Relaxed surfaces of PtPdSb2 (P-3m1)

Miller indices refer to the conventional cell with roughly a = 4.2 Å, c = 5.6 Å. A slab's termination, or an adsorbate's site, needn't be the most stable one. Unless it was free, the lattice is the bulk crystal's, which may come from another functional.

A (10-10) slab (2 Pd, 2 Pt and 4 Sb atoms), relaxed in RPBE:
8
Lattice="4.2043 0 0 0 5.6979 0 0 0 20.3483" pbc="T T F"
Sb 0 4.372 7.289
Pd 2.102 2.858 8.461
Pt 2.102 5.658 8.485
Sb 0 1.407 9.429
Sb 2.102 4.291 10.919
Pt 0 0.04 11.863
Pd 0 2.84 11.888
Sb 2.102 1.326 13.059

A (10-10) slab with C added as an adsorbate (1 C, 4 Pd, 4 Pt and 8 Sb atoms), relaxed in RPBE with the first 8 atoms held:
17
Lattice="4.2043 5.6979 0 -4.2043 5.6979 0 0 0 20.3483" pbc="T T F"
Sb 0 4.372 6.039
Sb 0 10.07 6.039
Pd -2.102 2.858 7.211
Pd 2.102 2.858 7.211
Pt -2.102 5.658 7.235
Pt 2.102 5.658 7.235
Sb 0 1.407 8.179
Sb 0 7.105 8.179
Sb 2.102 4.15 9.602
Sb -2.102 4.394 9.76
Pt 0.239 5.816 10.738
Pt 3.965 5.816 10.738
Pd 0.033 2.892 10.817
Pd -0.033 8.59 10.817
C 2.102 6.178 11.347
Sb -2.102 6.893 11.769
Sb 2.102 8.005 12.447

A (10-10) slab with C added as an adsorbate (1 C, 4 Pd, 4 Pt and 8 Sb atoms), relaxed in RPBE with the first 8 atoms held:
17
Lattice="4.2043 5.6979 0 -4.2043 5.6979 0 0 0 20.3483" pbc="T T F"
Sb 0 4.372 6.039
Sb 0 10.07 6.039
Pd -2.102 2.858 7.211
Pd 2.102 2.858 7.211
Pt -2.102 5.658 7.235
Pt 2.102 5.658 7.235
Sb 0 1.407 8.179
Sb 0 7.105 8.179
Sb 1.974 4.113 9.612
Sb -1.69 4.382 9.625
Pt 3.438 5.873 10.748
Pt 0.251 6.105 10.683
Pd 0.116 2.748 10.862
Pd 0.127 8.948 10.97
C -3.192 5.107 11.068
Sb -2.06 6.766 12.007
Sb 1.998 7.556 12.244

A (10-10) slab (4 Pd, 4 Pt and 8 Sb atoms), relaxed in RPBE with the first 8 atoms held:
16
Lattice="4.2043 5.6979 0 -4.2043 5.6979 0 0 0 20.3483" pbc="T T F"
Sb 0 4.372 6.039
Sb 0 10.07 6.039
Pd -2.102 2.858 7.211
Pd 2.102 2.858 7.211
Pt -2.102 5.658 7.235
Pt 2.102 5.658 7.235
Sb 0 1.407 8.179
Sb 0 7.105 8.179
Sb -2.102 4.296 9.667
Sb 2.102 4.296 9.667
Pt 0 0.048 10.614
Pd 0 2.849 10.641
Pt 0 5.745 10.614
Pd 0 8.546 10.641
Sb -2.102 7.023 11.803
Sb 2.102 7.024 11.803

A (10-10) slab with CH3 added as an adsorbate (1 C, 3 H, 4 Pd, 4 Pt and 8 Sb atoms), relaxed in RPBE with the first 8 atoms held:
20
Lattice="4.2043 5.6979 0 -4.2043 5.6979 0 0 0 20.3483" pbc="T T F"
Sb 0 4.372 6.039
Sb 0 10.07 6.039
Pd -2.102 2.858 7.211
Pd 2.102 2.858 7.211
Pt -2.102 5.658 7.235
Pt 2.102 5.658 7.235
Sb 0 1.407 8.179
Sb 0 7.105 8.179
Sb 2.102 4.311 9.637
Sb -2.102 4.247 9.659
Pt -0.014 0.02 10.63
Pt 0.014 5.718 10.63
Pd -0.019 2.845 10.692
Pd 0.019 8.543 10.692
Sb -2.102 7.05 11.711
Sb 2.102 7.008 11.832
C -2.102 6.798 13.899
H -2.102 5.727 14.128
H -3.003 7.276 14.298
H -1.201 7.276 14.298

A (10-10) slab with CH3 added as an adsorbate (1 C, 3 H, 4 Pd, 4 Pt and 8 Sb atoms), relaxed in RPBE with the first 8 atoms held:
20
Lattice="4.2043 5.6979 0 -4.2043 5.6979 0 0 0 20.3483" pbc="T T F"
Sb 0 4.372 6.039
Sb 0 10.07 6.039
Pd -2.102 2.858 7.211
Pd 2.102 2.858 7.211
Pt -2.102 5.658 7.235
Pt 2.102 5.658 7.235
Sb 0 1.407 8.179
Sb 0 7.105 8.179
Sb -2.092 4.436 9.682
Sb 2.107 4.437 9.686
Pd 0.009 8.621 10.459
Pd 0.004 2.94 10.589
Pt 0.005 5.841 10.648
Pt 0.012 0.121 10.869
Sb 2.053 7.245 11.81
Sb -2.039 7.259 11.806
C 0.027 10.763 12.914
H -3.274 4.467 13.08
H -0.86 10.143 13.085
H 0.018 0.209 13.623
